Relaxed structures from a DFT study of these cases:
- the reaction HfH3* + F* + H2(g) → HfH4* + HF(g) at a top Hf atom (originally bonded to 5 F and 1 O) on amorphous HfO2 with 6.7 F per nm²
- the reaction HfH4* → Hf vacancy + HfH4(g) at a top Hf atom (originally bonded to 5 F and 1 O) on amorphous HfO2 with 6.7 F per nm²
- the reaction Hf* + 4 F* + 4 SiH4(g) → Hf vacancy + HfH4(g) + 4 SiH3F(g) at a top Hf atom (originally bonded to 5 F and 1 O) on amorphous HfO2 with 6.7 F per nm²
- the reaction HfH3* + F* + SiH4(g) → HfH4* + SiH3F(g) at a top Hf atom (originally bonded to 5 F and 1 O) on amorphous HfO2 with 6.7 F per nm²
- the reaction Hf* + 4 F* → Hf vacancy + HfF4(g) at a top Hf atom (originally bonded to 5 F and 1 O) on amorphous HfO2 with 6.7 F per nm²
- the reaction Hf* + 4 F* + 4 H2(g) → Hf vacancy + HfH4(g) + 4 HF(g) at a top Hf atom (originally bonded to 5 F and 1 O) on amorphous HfO2 with 6.7 F per nm²
- a top Hf atom (originally bonded to 5 F and 1 O) carrying 4 H (the surface has 4 F fewer) on amorphous HfO2 with 6.7 F per nm²
- a top Hf atom (originally bonded to 5 F and 1 O) carrying 3 H (the surface has 3 F fewer) on amorphous HfO2 with 6.7 F per nm²

They can include metastable forms and reference structures, such as a clean host or a free molecule. Learned potentials proposed many of the starting structures, and made any amorphous part.

A slab (F4H10Hf28O55), relaxed in r2SCAN+rVV10 with the first 49 atoms held:
97
Lattice="11.0452 0 0 -0.3012 10.8186 0 0 0 32.5" pbc="T T F"
H 3.936 6.808 6
O 4.147 7.473 6.655
H 0.503 1.544 7.021
H 2.618 3.776 7.005
O 1.034 0.885 7.479
O 1.971 3.436 7.627
H 6.892 8.544 7.691
O 1.544 9.102 7.869
O 9.528 8.735 8.066
Hf 3.057 7.979 8.209
H 4.377 10.627 8.22
O 2.018 6.307 8.3
O 4.565 9.685 8.312
O 6.901 8.257 8.61
Hf -0.088 9.996 8.559
O 10.165 4.413 8.75
Hf 2.333 1.742 8.914
O 4.261 1.958 8.916
Hf 1.026 4.792 8.981
H 6.879 6.044 8.958
O 9.872 0.572 9.287
O 6.962 5.309 9.578
O 7.571 2.533 9.751
Hf 8.725 8.243 9.782
O 1.72 0.124 9.932
Hf 5.617 9.168 10.042
O 1.548 3.061 10.13
Hf 8.717 4.309 10.109
O 3.958 7.954 10.117
Hf 5.618 2.347 10.356
O 9.403 6.454 10.389
O 10.53 9.066 10.431
O 5.564 0.263 10.567
Hf 8.797 1.012 10.78
O 7.66 9.826 10.836
O 0.983 5.385 10.872
O 5.046 4.194 10.951
O 6.887 7.56 10.973
O 9.74 2.813 11.216
Hf 6.206 5.764 11.69
O 1.466 8.172 11.661
Hf 0.733 10.249 11.7
Hf -0.152 6.857 11.828
Hf 0.517 3.438 11.92
O 7.726 4.499 11.956
O 4.279 2.079 12.061
O 6.846 1.814 12.203
Hf 3.387 7.977 12.179
O 5.192 9.052 12.168
O 9.94 0.178 12.272
O 0.968 1.491 12.355
O 4.179 6.142 12.355
O 10.307 5.041 12.62
O 2.769 10.199 12.582
Hf 5.152 0.322 12.653
Hf 7.386 8.71 12.747
Hf 4.042 3.967 12.826
O 9.4 8.104 12.831
O 2.052 4.063 13.176
O 6.81 6.852 13.396
O 6.701 10.461 13.513
Hf 7.398 3.168 13.611
O 5.787 4.399 13.677
O 0.414 9.884 13.737
O 0.409 6.858 13.935
Hf 10.731 1.051 14.001
O 2.995 8.097 14.222
O 8.8 1.763 14.342
O -0.044 3.136 14.263
O 3.81 2.721 14.547
O 4.45 0.107 14.561
Hf 10.328 5.134 14.606
O 8.34 4.723 14.738
Hf 10.131 8.597 14.78
Hf 2.23 10.103 14.765
O 7.862 8.671 14.917
O 1.535 1.169 15.031
O 6.413 1.901 14.981
Hf 1.92 3.273 15.117
Hf 7.791 0.209 15.188
O 3.364 5.202 15.229
Hf 7.49 6.57 15.219
Hf 1.967 6.844 15.392
O 9.523 10.503 15.367
O 9.487 6.811 15.638
O 0.903 5.018 15.834
Hf 4.647 1.604 15.925
H 5.623 7.106 15.855
O 1.002 8.598 15.872
Hf 4.729 5.483 16.577
H 6.745 5.451 16.639
F 3.358 0.029 16.652
F 6.443 0.163 16.733
F 5.247 3.48 16.837
H 3.398 7.013 16.82
F 2.873 2.651 16.857
H 4.079 5.393 18.276

A slab (F4H10Hf28O55), relaxed in r2SCAN+rVV10 with the first 49 atoms held:
97
Lattice="11.0452 0 0 -0.3012 10.8186 0 0 0 32.5" pbc="T T F"
H 3.936 6.808 6
O 4.147 7.473 6.655
H 0.503 1.544 7.021
H 2.618 3.776 7.005
O 1.034 0.885 7.479
O 1.971 3.436 7.627
H 6.892 8.544 7.691
O 1.544 9.102 7.869
O 9.528 8.735 8.066
Hf 3.057 7.979 8.209
H 4.377 10.627 8.22
O 2.018 6.307 8.3
O 4.565 9.685 8.312
O 6.901 8.257 8.61
Hf -0.088 9.996 8.559
O 10.165 4.413 8.75
Hf 2.333 1.742 8.914
O 4.261 1.958 8.916
Hf 1.026 4.792 8.981
H 6.879 6.044 8.958
O 9.872 0.572 9.287
O 6.962 5.309 9.578
O 7.571 2.533 9.751
Hf 8.725 8.243 9.782
O 1.72 0.124 9.932
Hf 5.617 9.168 10.042
O 1.548 3.061 10.13
Hf 8.717 4.309 10.109
O 3.958 7.954 10.117
Hf 5.618 2.347 10.356
O 9.403 6.454 10.389
O 10.53 9.066 10.431
O 5.564 0.263 10.567
Hf 8.797 1.012 10.78
O 7.66 9.826 10.836
O 0.983 5.385 10.872
O 5.046 4.194 10.951
O 6.887 7.56 10.973
O 9.74 2.813 11.216
Hf 6.206 5.764 11.69
O 1.466 8.172 11.661
Hf 0.733 10.249 11.7
Hf -0.152 6.857 11.828
Hf 0.517 3.438 11.92
O 7.726 4.499 11.956
O 4.279 2.079 12.061
O 6.846 1.814 12.203
Hf 3.387 7.977 12.179
O 5.192 9.052 12.168
O 9.965 0.173 12.25
O 0.985 1.503 12.369
O 4.125 6.133 12.366
Hf 5.183 0.325 12.636
O 10.318 5.047 12.629
O 2.776 10.201 12.584
Hf 4.011 3.952 12.75
O 9.391 8.104 12.821
Hf 7.36 8.675 12.782
O 2.035 4.086 13.229
O 6.769 6.857 13.432
O 5.768 4.349 13.487
Hf 7.404 3.213 13.618
O 6.654 10.444 13.573
O 0.419 9.891 13.743
O 0.422 6.896 13.929
Hf 10.696 1.036 13.985
O 8.772 1.724 14.289
O 10.957 3.116 14.268
O 3.007 8.157 14.251
O 4.381 0.351 14.508
Hf 10.354 5.15 14.608
O 3.828 3.017 14.685
O 8.379 4.71 14.743
Hf 2.255 10.155 14.732
Hf 10.099 8.598 14.767
O 7.902 8.693 14.917
O 1.51 1.158 15.042
O 6.435 2.008 15.063
Hf 1.856 3.183 15.128
Hf 7.787 0.224 15.214
Hf 7.497 6.583 15.336
H 5.994 5.378 15.42
O 9.52 10.525 15.381
Hf 1.922 6.979 15.452
O 1.05 5.009 15.738
O 9.565 6.814 15.655
O 1.003 8.663 15.925
Hf 4.675 1.708 15.972
H 5.919 7.278 16.298
O 3.438 6.252 16.506
F 3.418 0.05 16.625
F 6.37 0.2 16.714
F 2.83 2.636 16.889
F 5.244 3.503 17.144
Hf 5.167 5.581 17.064
H 7.203 5.747 17.089
H 5.53 6.276 18.731

A slab (F4H10Hf28O55), relaxed in r2SCAN+rVV10 with the first 49 atoms held:
97
Lattice="11.0452 0 0 -0.3012 10.8186 0 0 0 32.5" pbc="T T F"
H 3.936 6.808 6
O 4.147 7.473 6.655
H 0.503 1.544 7.021
H 2.618 3.776 7.005
O 1.034 0.885 7.479
O 1.971 3.436 7.627
H 6.892 8.544 7.691
O 1.544 9.102 7.869
O 9.528 8.735 8.066
Hf 3.057 7.979 8.209
H 4.377 10.627 8.22
O 2.018 6.307 8.3
O 4.565 9.685 8.312
O 6.901 8.257 8.61
Hf -0.088 9.996 8.559
O 10.165 4.413 8.75
Hf 2.333 1.742 8.914
O 4.261 1.958 8.916
Hf 1.026 4.792 8.981
H 6.879 6.044 8.958
O 9.872 0.572 9.287
O 6.962 5.309 9.578
O 7.571 2.533 9.751
Hf 8.725 8.243 9.782
O 1.72 0.124 9.932
Hf 5.617 9.168 10.042
O 1.548 3.061 10.13
Hf 8.717 4.309 10.109
O 3.958 7.954 10.117
Hf 5.618 2.347 10.356
O 9.403 6.454 10.389
O 10.53 9.066 10.431
O 5.564 0.263 10.567
Hf 8.797 1.012 10.78
O 7.66 9.826 10.836
O 0.983 5.385 10.872
O 5.046 4.194 10.951
O 6.887 7.56 10.973
O 9.74 2.813 11.216
Hf 6.206 5.764 11.69
O 1.466 8.172 11.661
Hf 0.733 10.249 11.7
Hf -0.152 6.857 11.828
Hf 0.517 3.438 11.92
O 7.726 4.499 11.956
O 4.279 2.079 12.061
O 6.846 1.814 12.203
Hf 3.387 7.977 12.179
O 5.192 9.052 12.168
O 9.942 0.178 12.272
O 0.97 1.49 12.357
O 4.18 6.143 12.352
O 10.308 5.04 12.615
O 2.771 10.197 12.584
Hf 5.145 0.319 12.652
Hf 4.042 3.971 12.824
O 9.4 8.105 12.832
Hf 7.386 8.714 12.75
O 2.051 4.065 13.169
O 6.801 6.855 13.406
O 6.699 10.464 13.515
Hf 7.399 3.164 13.611
O 5.789 4.403 13.672
O 0.417 9.889 13.739
O 0.406 6.856 13.933
Hf 10.736 1.052 14.003
O 3.011 8.096 14.229
O 8.804 1.761 14.341
O -0.039 3.138 14.259
O 3.809 2.714 14.533
O 4.455 0.11 14.563
Hf 10.333 5.133 14.601
O 8.353 4.716 14.722
Hf 10.134 8.597 14.783
Hf 2.232 10.107 14.774
O 7.859 8.667 14.917
O 1.54 1.177 15.039
O 6.422 1.913 14.998
Hf 1.925 3.289 15.112
Hf 7.795 0.206 15.192
O 3.345 5.189 15.205
Hf 7.492 6.549 15.211
Hf 1.973 6.831 15.38
O 9.525 10.5 15.367
O 9.48 6.805 15.637
O 0.896 5.016 15.842
Hf 4.648 1.627 15.918
O 1.004 8.597 15.863
H 5.675 7.07 15.998
H 6.676 5.252 16.462
Hf 4.733 5.437 16.586
F 3.356 0.051 16.654
F 6.459 0.156 16.735
H 5.223 3.511 16.672
F 2.914 2.7 16.864
H 3.326 6.944 16.86
F 4.492 5.339 18.456

A slab (F4H10Hf28O55), relaxed in r2SCAN+rVV10 with the first 49 atoms held:
97
Lattice="11.0452 0 0 -0.3012 10.8186 0 0 0 32.5" pbc="T T F"
H 3.936 6.808 6
O 4.147 7.473 6.655
H 0.503 1.544 7.021
H 2.618 3.776 7.005
O 1.034 0.885 7.479
O 1.971 3.436 7.627
H 6.892 8.544 7.691
O 1.544 9.102 7.869
O 9.528 8.735 8.066
Hf 3.057 7.979 8.209
H 4.377 10.627 8.22
O 2.018 6.307 8.3
O 4.565 9.685 8.312
O 6.901 8.257 8.61
Hf -0.088 9.996 8.559
O 10.165 4.413 8.75
Hf 2.333 1.742 8.914
O 4.261 1.958 8.916
Hf 1.026 4.792 8.981
H 6.879 6.044 8.958
O 9.872 0.572 9.287
O 6.962 5.309 9.578
O 7.571 2.533 9.751
Hf 8.725 8.243 9.782
O 1.72 0.124 9.932
Hf 5.617 9.168 10.042
O 1.548 3.061 10.13
Hf 8.717 4.309 10.109
O 3.958 7.954 10.117
Hf 5.618 2.347 10.356
O 9.403 6.454 10.389
O 10.53 9.066 10.431
O 5.564 0.263 10.567
Hf 8.797 1.012 10.78
O 7.66 9.826 10.836
O 0.983 5.385 10.872
O 5.046 4.194 10.951
O 6.887 7.56 10.973
O 9.74 2.813 11.216
Hf 6.206 5.764 11.69
O 1.466 8.172 11.661
Hf 0.733 10.249 11.7
Hf -0.152 6.857 11.828
Hf 0.517 3.438 11.92
O 7.726 4.499 11.956
O 4.279 2.079 12.061
O 6.846 1.814 12.203
Hf 3.387 7.977 12.179
O 5.192 9.052 12.168
O 9.938 0.175 12.274
O 0.966 1.488 12.354
O 4.183 6.144 12.353
O 10.312 5.042 12.618
O 2.77 10.199 12.584
Hf 5.15 0.322 12.652
Hf 7.386 8.712 12.749
Hf 4.044 3.973 12.832
O 9.402 8.098 12.829
O 2.052 4.047 13.163
O 6.804 6.853 13.404
O 6.701 10.463 13.512
Hf 7.402 3.162 13.612
O 5.792 4.403 13.692
O 0.414 9.886 13.736
O 0.421 6.853 13.938
Hf 10.737 1.051 14.002
O 3.003 8.099 14.232
O 8.806 1.76 14.339
O -0.034 3.136 14.267
O 3.816 2.702 14.531
O 4.459 0.103 14.562
Hf 10.342 5.128 14.603
O 8.367 4.706 14.715
Hf 10.124 8.601 14.779
Hf 2.235 10.112 14.765
O 7.867 8.67 14.911
O 1.542 1.173 15.033
O 6.425 1.905 14.991
Hf 1.932 3.284 15.111
Hf 7.796 0.205 15.19
O 3.352 5.172 15.151
Hf 7.501 6.538 15.208
Hf 1.944 6.856 15.398
O 9.527 10.504 15.37
O 9.489 6.803 15.635
O 0.91 5.018 15.844
Hf 4.653 1.619 15.922
O 0.985 8.603 15.868
H 5.728 7.067 16.006
H 6.714 5.233 16.459
Hf 4.743 5.397 16.496
F 3.358 0.034 16.648
F 6.459 0.158 16.735
H 5.255 3.494 16.678
F 2.922 2.67 16.853
F 3.32 6.968 16.954
H 4.261 5.01 18.211
